Relaxed structures: bilayer TiNbTe4

The layers stand free in vacuum.

One layer alone (1 Nb, 4 Te and 1 Ti atoms), relaxed in r2SCAN+rVV10:
6
Lattice="3.7283 0 0 0 6.4573 0 0 0 25.92" pbc="T T F"
Te 0 2.154 14.575
Te 1.864 5.437 14.597
Ti 0 0.03 16.352
Nb 1.864 3.259 16.352
Te 1.864 1.081 18.106
Te 0 4.364 18.129
